Relaxed structures: amorphous Ni59Si18Zr16Al7

A learned potential made each cell by melting and quenching, and DFT then relaxed it at 0 K.

A cell of the glass, with its volume free (Al6Ni58Si18Zr16), relaxed in r2SCAN:
98
Lattice="10.8175 0 0 0 10.8175 0 0 0 10.8175" pbc="T T T"
Ni 2.078 2.755 0.048
Ni 9.029 4.959 0.189
Zr 8.999 8.011 0.195
Ni 0.461 9.549 0.185
Ni 6.689 6.056 0.255
Si 0.19 3.947 0.424
Zr 4.09 6.969 0.624
Ni 0.258 1.289 0.746
Ni 7.396 10.303 0.743
Ni 5.965 3.604 0.887
Zr 8.726 2.372 1.149
Ni 3.671 4.304 1.08
Ni 2.645 9.056 1.221
Ni 5.101 9.412 1.227
Si 6.107 1.343 1.442
Ni 1.507 5.599 1.398
Si 9.561 10.488 1.431
Ni 3.828 1.613 1.492
Si 0.542 7.649 1.653
Si 6.641 7.863 1.69
Si 7.676 4.813 1.924
Ni 8.952 6.718 2.233
Ni 5.538 5.498 2.453
Zr 1.52 2.808 2.625
Ni 10.123 4.583 2.578
Si 3.793 10.465 2.608
Ni 7.815 0.718 2.891
Si 3.179 5.467 2.993
Ni 8.696 9.103 2.98
Al 4.562 3.153 3.096
Ni 10.274 0.818 3.191
Ni 6.906 3.03 3.185
Ni 2.205 7.538 3.192
Ni 4.655 7.664 3.181
Zr 1.293 10.05 3.253
Ni 7.077 7.279 3.748
Zr 6.186 9.788 3.837
Ni 3.332 1.228 4.133
Ni 8.036 5.068 4.055
Zr 10.367 6.877 4.34
Zr 9.364 2.671 4.411
Ni 2.886 3.718 4.739
Ni 3.661 9.379 4.666
Si 8.565 10.758 4.915
Ni 1.01 1.845 5.03
Si 0.686 4.265 5.035
Zr 5.101 5.426 5.023
Ni 6.814 1.326 5.134
Ni 2.257 5.972 5.084
Ni 10.716 10.273 5.275
Ni 4.917 2.676 5.507
Si 7.069 3.588 5.484
Ni 1.596 8.333 5.523
Ni 8.424 8.581 5.489
Ni 5.706 7.969 5.692
Si 7.563 6.506 5.781
Si 4.595 0.386 5.902
Ni 9.433 4.743 5.962
Ni 2.239 10.753 6.126
Si 3.518 7.396 6.282
Si 10.483 8.483 6.609
Ni 6.74 10.164 6.601
Ni 10.701 3.067 6.994
Si 0.198 0.874 7.091
Zr 2.612 2.46 7.051
Ni 9.172 10.353 7.136
Ni 9.245 6.766 7.175
Ni 4.206 9.329 7.176
Ni 7.47 4.871 7.336
Ni 3.487 5.046 7.28
Zr 1.008 6.07 7.396
Zr 8.119 1.973 7.464
Al 5.455 3.728 7.554
Ni 5.61 1.297 7.756
Zr 5.677 6.846 8.121
Al 7.986 8.613 8.134
Zr 1.66 9.426 8.319
Si 9.534 4.692 8.383
Ni 3.448 0.447 8.462
Ni 3.206 7.108 8.597
Si 5.824 9.909 8.645
Ni 10.305 8.234 8.875
Ni 0.868 3.781 8.983
Ni 1.051 1.337 9.148
Ni 8.155 6.425 9.192
Zr 9.481 0.067 9.572
Ni 9.622 2.685 9.579
Al 7.238 4.046 9.653
Ni 4.88 5.021 9.667
Ni 3.905 9.067 9.789
Zr 4.416 2.537 9.896
Al 2.455 5.153 9.891
Ni 0.016 6.013 9.912
Ni 7.156 1.666 9.976
Ni 6.472 8.382 10.192
Ni 1.681 7.608 10.347
Ni 5.189 0.225 10.398
Al 2.519 0.258 10.761

A cell of the glass, with its volume free (Al8Ni60Si18Zr16), relaxed in r2SCAN:
102
Lattice="10.9381 0 0 0 10.9381 0 0 0 10.9381" pbc="T T T"
Ni 5.742 10.653 0.638
Ni 4.211 1.728 0.836
Ni 4.489 4.59 0.84
Ni 10.681 4.703 0.832
Al 3.08 10.533 0.777
Ni 8.342 10.378 0.943
Ni 1.903 1.933 1.021
Ni 4.661 8.55 1.005
Al 8.618 5.998 1.095
Si 10.696 2.465 1.263
Ni 1.425 8.932 1.439
Si 5.652 6.471 1.472
Ni 6.818 4.362 1.73
Zr 2.857 6.65 1.656
Ni 6.951 1.616 1.832
Si 10.891 7.21 1.838
Si 2.592 3.915 2.056
Ni 10.272 9.72 2.14
Ni 8.812 8.017 2.211
Ni 9.376 1.087 2.418
Al 5.063 3.008 2.503
Ni 1.001 5.417 2.847
Zr 6.951 9.369 2.785
Zr 1.078 0.407 2.986
Zr 8.957 3.754 2.958
Ni 7.233 6.402 3.131
Si 2.975 9.096 3.183
Zr 4.805 0.292 3.272
Ni 2.978 2.113 3.332
Ni 0.677 3.015 3.276
Ni 4.873 7.789 3.292
Ni 9.795 6.26 3.69
Si 7.626 1.137 4.005
Ni 6.668 3.348 4.063
Zr 4.811 5.319 4.241
Ni 9.27 10.444 4.305
Ni 2.724 7.004 4.388
Zr 0.372 8.695 4.435
Ni 2.445 4.331 4.549
Ni 8.593 8.01 4.686
Al 10.138 1.791 4.777
Si 6.421 7.518 4.922
Si 0.81 5.999 4.974
Ni 2.617 10.714 4.993
Ni 4.472 2.648 5.073
Ni 10.427 4.209 5.139
Al 7.885 5.365 5.196
Ni 6.935 10.118 5.316
Ni 8.34 3.023 5.724
Zr 4.237 8.769 5.775
Ni 0.2 0.04 5.894
Ni 6.524 1.534 5.947
Si 4.591 0.512 6.043
Zr 2.089 2.185 6.066
Si 6.038 3.795 6.356
Si 9.088 9.408 6.395
Ni 1.375 7.566 6.609
Ni 8.792 0.725 6.662
Ni 5.755 6.087 6.737
Si 3.343 6.392 6.697
Ni 1.295 4.818 6.802
Ni 7.363 8.025 6.821
Ni 3.829 4.319 6.949
Zr 9.925 6.467 6.971
Si 1.72 9.874 7.091
Zr 10.262 3.106 7.524
Ni 4.655 2.174 7.62
Ni 8.085 4.624 7.566
Ni 3.694 10.725 7.935
Zr 6.568 10.406 7.972
Ni 0.854 1.036 8.146
Al 7.274 2.308 8.144
Ni 3.118 8.278 8.113
Ni 10.467 10.012 8.063
Ni 5.536 8.081 8.269
Ni 2.132 3.357 8.493
Ni 5.88 4.281 8.625
Si 7.242 6.461 8.569
Ni 8.972 8.15 8.601
Ni 2.005 6.122 8.65
Al 0.564 8.081 9.033
Ni 9.343 1.339 9.072
Si 0.347 4.847 9.424
Ni 1.932 10.056 9.457
Ni 5.146 1.015 9.616
Zr 4.355 6.271 9.623
Ni 8.6 10.162 9.574
Al 2.637 1.371 9.66
Si 4.124 3.383 9.737
Ni 9.28 5.948 9.664
Si 4.51 9.458 9.768
Ni 0.362 2.628 10.047
Si 7.342 0.956 10.484
Zr 8.656 3.511 10.475
Ni 2.702 8.125 10.492
Ni 6.719 5.52 10.598
Zr 7.115 8.285 10.671
Zr 10.916 0.017 10.795
Ni 6.157 2.935 10.762
Ni 2.243 4.472 10.755
Ni 0.857 6.622 10.838
Ni 9.861 8.341 10.934

A cell of the glass, with its volume free (Al6Ni58Si18Zr16), relaxed in r2SCAN:
98
Lattice="10.7969 0 0 0 10.7969 0 0 0 10.7969" pbc="T T T"
Ni 9.35 8.756 0.012
Si 5.19 5.351 0.213
Ni 9.61 2.133 0.271
Zr 7.729 6.792 0.285
Ni 0.578 7.352 0.655
Si 2.197 9.471 0.709
Si 8.606 4.12 0.793
Ni 3.3 0.891 0.964
Ni 6.135 0.496 1.135
Al 0.92 1.194 1.088
Ni 5.466 7.381 1.199
Zr 4.966 2.952 1.531
Ni 2.246 3.604 1.587
Ni 4.353 9.541 1.568
Zr 8.786 0.158 1.668
Ni 9.833 5.786 1.652
Ni 0.241 9.593 1.709
Ni 7.702 2.423 1.965
Ni 6.701 4.784 1.951
Ni 3.983 5.43 2.078
Si 1.429 5.646 2.253
Ni 10.538 2.901 2.35
Al 9.487 7.988 2.437
Ni 1.911 7.854 2.606
Al 6.633 9.158 2.776
Si 4.285 0.662 2.934
Ni 7.4 6.854 2.975
Ni 2.363 10.184 3.027
Ni 2.265 1.917 3.208
Al 4.195 7.757 3.177
Ni 0.189 0.514 3.396
Ni 6.525 0.679 3.566
Zr 8.934 4.44 3.618
Si 3.311 3.893 3.728
Si 6.7 2.884 3.898
Ni 0.094 6.477 3.882
Ni 9.096 9.801 3.98
Ni 1.106 4.22 4.137
Ni 2.782 6.077 4.141
Ni 8.705 1.579 4.296
Zr 5.623 5.311 4.448
Al 0.534 8.965 4.358
Ni 4.766 9.934 4.415
Ni 4.56 2.216 4.607
Si 0.017 2.382 4.618
Ni 6.015 7.847 4.711
Ni 2.868 8.486 5.056
Zr 8.716 7.11 5.21
Zr 2.412 0.609 5.414
Ni 10.416 0.336 5.75
Ni 7.543 4.042 5.766
Zr 7.333 10.049 5.801
Ni 6.649 1.818 5.937
Ni 10.064 4.749 5.872
Ni 3.223 4.151 6.001
Ni 4.162 6.655 6.11
Zr 1.362 6.408 6.182
Si 4.741 8.814 6.458
Ni 9.844 8.934 6.45
Ni 0.938 2.752 6.628
Ni 4.79 0.415 6.683
Ni 1.345 9.383 6.695
Ni 6.687 7.477 6.896
Zr 9.167 2.33 7.01
Si 4.728 2.754 6.977
Ni 5.552 4.924 7.134
Ni 10.06 6.857 7.535
Si 0.667 0.514 7.81
Ni 2.874 1.77 7.891
Zr 7.969 5.416 7.934
Ni 2.981 7.891 7.929
Si 7.104 0.719 8.023
Si 10.703 4.536 8.046
Si 3.396 5.558 7.964
Si 3.106 10.206 7.971
Ni 9.217 10.662 7.98
Ni 6.727 2.937 8.184
Ni 5.84 9.603 8.33
Ni 2.063 3.915 8.474
Al 8.267 8.419 8.504
Ni 1.307 6.218 8.897
Zr 5.374 7.077 8.953
Zr 0.558 8.701 9.134
Ni 0.388 2.279 9.185
Ni 4.462 3.899 9.269
Ni 9.037 3.645 9.355
Zr 4.868 1.03 9.55
Ni 1.979 0.354 9.788
Ni 9.829 6.355 9.841
Ni 3.768 9.24 9.914
Ni 7.743 10.482 9.993
Ni 10.307 0.119 10.096
Ni 6.813 4.221 10.178
Si 2.724 2.634 10.286
Si 7.381 1.979 10.401
Si 5.992 9.234 10.734
Zr 0.479 4.364 10.763
Zr 2.917 6.776 10.769

A cell of the glass, with its volume free (Al8Ni60Si18Zr16), relaxed in r2SCAN:
102
Lattice="10.9241 0 0 0 10.9241 0 0 0 10.9241" pbc="T T T"
Ni 4.682 4.246 0.179
Ni 5.443 1.902 0.286
Zr 3.537 0.266 0.525
Ni 8.84 5.059 0.527
Ni 2.278 4.86 0.564
Ni 1.561 9.527 0.605
Ni 6.177 6.064 0.681
Ni 9.955 10.675 0.743
Ni 3.79 8.564 0.772
Al 10.308 6.909 0.947
Zr 9.467 2.385 1.244
Ni 1.374 2.634 1.449
Ni 6.241 8.476 1.447
Si 3.649 2.876 1.717
Si 0.072 4.6 1.844
Zr 7.209 0.226 1.908
Si 0.941 0.375 1.916
Zr 6.627 3.715 2.004
Ni 8.722 8.782 2.012
Zr 1.894 7.06 2.115
Al 4.288 5.365 2.243
Si 7.927 6.572 2.193
Ni 0.141 8.977 2.393
Ni 4.901 10.255 2.479
Ni 2.137 4.374 2.895
Ni 8.938 4.459 2.948
Si 4.336 8.08 2.911
Ni 2.533 9.567 2.915
Si 9.689 0.06 2.996
Ni 5.097 1.683 2.957
Ni 2.649 1.223 3.154
Ni 10.45 6.402 3.332
Ni 5.974 6.586 3.317
Ni 8.359 2.107 3.762
Zr 0.35 2.389 3.988
Ni 3.4 6.213 4.206
Zr 6.757 8.855 4.152
Al 9.742 8.627 4.269
Ni 0.791 10.615 4.3
Ni 6.46 0.412 4.546
Ni 8.243 6.454 4.489
Ni 1.187 7.995 4.491
Si 1.273 5.486 4.641
Al 4.031 10.781 4.578
Si 6.247 2.723 4.68
Zr 3.568 3.404 4.731
Ni 5.637 4.899 4.748
Ni 9.965 4.516 4.997
Ni 9.275 0.226 5.161
Ni 4.225 8.13 5.2
Ni 2.331 1.338 5.714
Ni 6.336 6.849 6.104
Ni 4.781 1.48 6.216
Ni 1.024 3.746 6.182
Ni 8.279 8.328 6.158
Ni 7.417 1.802 6.346
Zr 7.718 4.556 6.277
Zr 10.349 6.677 6.309
Ni 2.167 6.842 6.309
Si 0.389 0.534 6.411
Al 9.657 2.487 6.364
Ni 10.601 9.361 6.361
Si 7.469 10.42 6.425
Ni 5.25 10.056 6.492
Al 4.139 5.668 6.598
Zr 2.406 9.389 6.57
Ni 5.452 3.58 7.001
Ni 2.969 3.328 7.392
Si 5.001 8.072 7.465
Ni 9.211 0.381 7.61
Ni 10.184 4.473 7.677
Ni 8.079 6.703 7.882
Ni 0.455 2.102 8.08
Si 9.374 8.713 8.148
Al 1.357 5.679 8.165
Ni 0.804 8.055 8.156
Zr 2.878 1 8.35
Ni 6.899 9.024 8.262
Zr 6.322 0.991 8.495
Ni 3.261 7.27 8.549
Ni 8.595 2.675 8.579
Ni 0.458 10.509 8.567
Zr 5.847 5.677 8.874
Ni 4.456 9.886 8.924
Si 4.745 3.082 9.141
Ni 3.237 4.859 9.179
Si 8.552 4.881 9.195
Ni 10.171 6.495 9.402
Si 2.332 9.285 9.458
Si 9.876 1.147 9.672
Ni 8.575 10.125 9.729
Ni 5.355 7.897 9.958
Zr 0.365 3.834 10.064
Ni 6.947 3.617 10.21
Al 10.669 8.856 10.272
Ni 2.881 2.674 10.371
Ni 1.548 7.118 10.394
Ni 1.031 1.057 10.524
Zr 7.946 7.666 10.461
Si 6.227 9.978 10.494
Ni 7.727 1.224 10.635
Si 3.819 6.432 10.772

A cell of the glass, with its volume free (Al6Ni58Si18Zr16), relaxed in r2SCAN:
98
Lattice="10.7992 0 0 0 10.7992 0 0 0 10.7992" pbc="T T T"
Ni 2.122 9.321 0.052
Ni 0.902 6.936 0.207
Al 6.432 8.222 0.715
Ni 6.534 1.11 0.901
Ni 6.568 5.804 0.929
Zr 10.308 9.478 0.864
Ni 0.24 1.268 0.965
Ni 9.396 5.394 1.013
Si 8.806 1.085 1.124
Ni 2.944 3.13 1.055
Ni 5.641 3.471 1.474
Si 2.105 0.1 1.782
Ni 7.991 9.738 1.805
Zr 0.976 4.612 1.879
Ni 4.223 1.114 1.985
Ni 3.785 5.239 2.007
Si 7.833 4.201 2.1
Ni 3.597 9.091 2.117
Ni 10.646 7.134 2.226
Ni 9.689 2.871 2.349
Si 5.744 10.161 2.367
Si 2.333 7.037 2.454
Ni 5.322 7.399 2.602
Zr 8.136 7.136 2.743
Ni 1.381 1.992 2.855
Ni 1.183 9.115 2.852
Ni 7.753 0.923 3.187
Si 6.01 2.244 3.207
Zr 5.846 5.026 3.643
Ni 9.382 5.002 3.617
Ni 9.703 8.974 3.561
Zr 10.254 0.667 3.877
Zr 3.364 2.872 3.958
Ni 7.307 9.476 4.04
Ni 2.952 10.663 3.992
Ni 2.372 5.221 4.246
Ni 5.478 0.414 4.411
Ni 2.599 8.107 4.445
Si 4.885 8.844 4.381
Al 8.289 3.065 4.537
Al 0.38 3.5 4.503
Ni 4.216 6.562 4.603
Zr 0.383 6.752 4.682
Ni 6.576 7.296 4.92
Si 1.161 9.712 5.212
Ni 1.554 1.377 5.436
Ni 5.757 2.993 5.402
Ni 8.706 6.53 5.371
Si 7.651 0.709 5.464
Si 3.879 0.777 5.945
Si 4.026 4.721 5.989
Zr 9.104 9.014 6.024
Ni 9.989 2.089 6.202
Ni 9.651 4.501 6.153
Al 7.07 5.019 6.202
Ni 3.454 9.338 6.18
Ni 6.359 9.482 6.219
Ni 2.486 6.636 6.5
Ni 3.375 2.684 6.832
Ni 10.747 10.79 6.849
Ni 5.99 1.039 6.935
Ni 7.828 2.828 7.038
Zr 4.998 7.157 6.958
Ni 0.985 8.378 7.055
Zr 1.39 4.384 7.166
Ni 7.554 7.313 7.428
Al 10.075 6.623 7.482
Ni 8.412 0.481 7.562
Ni 1.049 2.026 7.789
Si 4.864 9.867 7.878
Zr 5.491 3.513 8.117
Zr 2.228 10.677 8.099
Ni 8.222 5.117 8.237
Si 7.393 9.397 8.252
Ni 9.862 3.374 8.355
Ni 3.677 5.431 8.372
Ni 3.195 8.272 8.535
Ni 9.627 9.391 8.647
Ni 4.386 1.143 8.678
Ni 1.461 6.491 8.679
Si 6.793 1.224 9.182
Ni 3.001 3.037 9.2
Si 6.237 5.915 9.347
Ni 5.826 8.19 9.26
Si 0.702 8.486 9.336
Ni 0.378 0.121 9.645
Ni 9.17 1.334 9.69
Si 10.559 5.16 9.766
Al 0.7 2.733 10.029
Zr 8.657 7.244 10.049
Zr 7.95 3.626 10.273
Ni 2.068 4.843 10.295
Ni 7.676 10.149 10.285
Ni 4.663 4.532 10.433
Ni 2.533 1.053 10.56
Si 4.733 2.183 10.646
Zr 4.571 10.173 10.603
Zr 3.7 6.951 10.762

A cell of the glass, with its volume free (Al8Ni60Si18Zr16), relaxed in r2SCAN:
102
Lattice="10.9207 0 0 0 10.9207 0 0 0 10.9207" pbc="T T T"
Ni 9.686 1.438 0.036
Ni 10.845 4.714 0.126
Ni 1.348 8.954 0.103
Ni 7.295 2.372 0.344
Al 1.772 6.602 0.263
Ni 2.31 4.412 0.514
Si 4.329 5.472 0.7
Zr 7.764 10.688 0.685
Si 5.155 1.112 0.787
Ni 5.137 3.364 0.856
Ni 0.863 2.498 0.962
Si 9.566 8.564 1.211
Ni 2.786 0.685 1.268
Si 9.161 3.571 1.329
Zr 7.142 5.603 1.257
Ni 5.164 9.724 1.263
Ni 9.548 6.304 1.382
Zr 0.264 10.738 1.545
Ni 5.082 7.293 1.894
Ni 0.639 7.757 2.149
Al 2.878 8.962 2.183
Ni 9.257 1.57 2.38
Ni 2.839 6.107 2.379
Si 7.036 8.612 2.397
Zr 3.155 2.995 2.599
Zr 0.435 4.804 2.622
Ni 5.189 4.84 2.846
Zr 6.772 2.742 2.933
Si 0.622 2.052 3.112
Ni 8.987 9.875 3.077
Ni 6.629 10.824 3.052
Al 4.338 0.335 3.179
Ni 8.628 4.892 3.385
Ni 6.814 6.796 3.641
Ni 2.084 0.267 3.737
Ni 5.007 8.958 3.737
Zr 9.37 7.391 3.936
Si 0.608 9.345 3.922
Si 1.585 6.806 4.106
Ni 10.575 0.493 4.323
Ni 9.78 3.031 4.293
Al 8.319 0.834 4.494
Zr 4.354 6.495 4.526
Ni 2.393 4.666 4.653
Ni 2.742 8.779 4.748
Si 4.689 3.592 4.847
Ni 5.77 1.293 4.966
Ni 6.599 4.745 4.992
Ni 10.794 5.524 5.148
Ni 1.217 2.504 5.168
Ni 3.427 1.787 5.368
Zr 6.998 9.468 5.434
Ni 9.695 9.519 5.608
Ni 7.664 2.682 5.669
Ni 0.645 7.922 5.715
Al 4.205 10.403 5.666
Si 8.901 4.587 5.837
Si 6.861 6.805 5.93
Ni 4.914 8.168 6.258
Zr 1.278 10.801 6.277
Al 10.146 2.021 6.431
Ni 2.678 6.752 6.583
Ni 9.112 7.152 6.669
Ni 8.532 0.429 6.938
Ni 5.536 3.061 6.937
Ni 0.46 4.019 6.862
Ni 5.034 5.704 7.13
Si 6.447 0.968 7.169
Zr 2.999 4.098 7.152
Si 0.501 6.348 7.349
Ni 7.35 5.176 7.377
Ni 2.804 9.19 7.365
Al 3.908 1.238 7.657
Ni 10.851 8.626 7.72
Ni 1.612 1.932 7.764
Si 8.775 9.162 7.753
Ni 8.244 2.978 7.875
Ni 5.141 10.029 7.921
Ni 6.862 7.777 8.061
Ni 9.633 5.151 8.169
Ni 10.441 0.412 8.392
Al 4.295 7.611 8.448
Ni 1.916 7.568 8.943
Ni 7.281 10.263 8.867
Si 1.123 9.805 8.997
Ni 1.258 5.109 9.078
Zr 10.733 2.928 9.217
Si 8.222 1.333 9.291
Zr 5.907 4.089 9.345
Ni 5.707 1.383 9.367
Ni 3.571 5.533 9.432
Si 7.798 6.09 9.385
Zr 10.274 7.115 9.853
Ni 9.707 9.716 10.007
Zr 3.561 10.324 9.996
Zr 3.053 2.532 10.1
Ni 8.54 4.065 10.11
Si 5.886 8.934 10.077
Ni 1.189 0.732 10.193
Ni 5.714 6.654 10.169
Ni 7.814 7.954 10.779
Ni 3.748 7.931 10.889
